Relaxed crystal structures

Rb2NaCeI6 (Fm-3m), relaxed in r2SCAN+U:
{"group": "Fm-3m", "cell": {"a": 12.419}, "sites": [["Rb", "8c", 0.25, 0.25, 0.25], ["Na", "4a", 0, 0, 0], ["Ce", "4b", 0.5, 0.5, 0.5], ["I", "24e", 0.2493, 0, 0]]}

Cs2CaCeI6 (Fm-3m), relaxed in r2SCAN+U:
{"group": "Fm-3m", "cell": {"a": 12.583}, "sites": [["Cs", "8c", 0.25, 0.25, 0.25], ["Ca", "4a", 0, 0, 0], ["Ce", "4b", 0.5, 0.5, 0.5], ["I", "24e", 0.245, 0, 0]]}

NaTl2CeI6 (Fm-3m), relaxed in r2SCAN+U:
{"group": "Fm-3m", "cell": {"a": 12.283}, "sites": [["Tl", "8c", 0.25, 0.25, 0.25], ["Na", "4a", 0, 0, 0], ["Ce", "4b", 0.5, 0.5, 0.5], ["I", "24e", 0.248, 0, 0]]}

Cs2CeGaI6 (Fm-3m), relaxed in r2SCAN+U:
{"group": "Fm-3m", "cell": {"a": 12.587}, "sites": [["Cs", "8c", 0.25, 0.25, 0.25], ["Ga", "4a", 0, 0, 0], ["Ce", "4b", 0.5, 0.5, 0.5], ["I", "24e", 0.2517, 0, 0]]}

Cs2CeHgI6 (Fm-3m), relaxed in r2SCAN+U:
{"group": "Fm-3m", "cell": {"a": 12.619}, "sites": [["Cs", "8c", 0.25, 0.25, 0.25], ["Hg", "4a", 0, 0, 0], ["Ce", "4b", 0.5, 0.5, 0.5], ["I", "24e", 0.2523, 0, 0]]}

Cs2LiCeI6 (Fm-3m), relaxed in r2SCAN+U:
{"group": "Fm-3m", "cell": {"a": 12.202}, "sites": [["Cs", "8c", 0.25, 0.25, 0.25], ["Li", "4a", 0, 0, 0], ["Ce", "4b", 0.5, 0.5, 0.5], ["I", "24e", 0.2443, 0, 0]]}
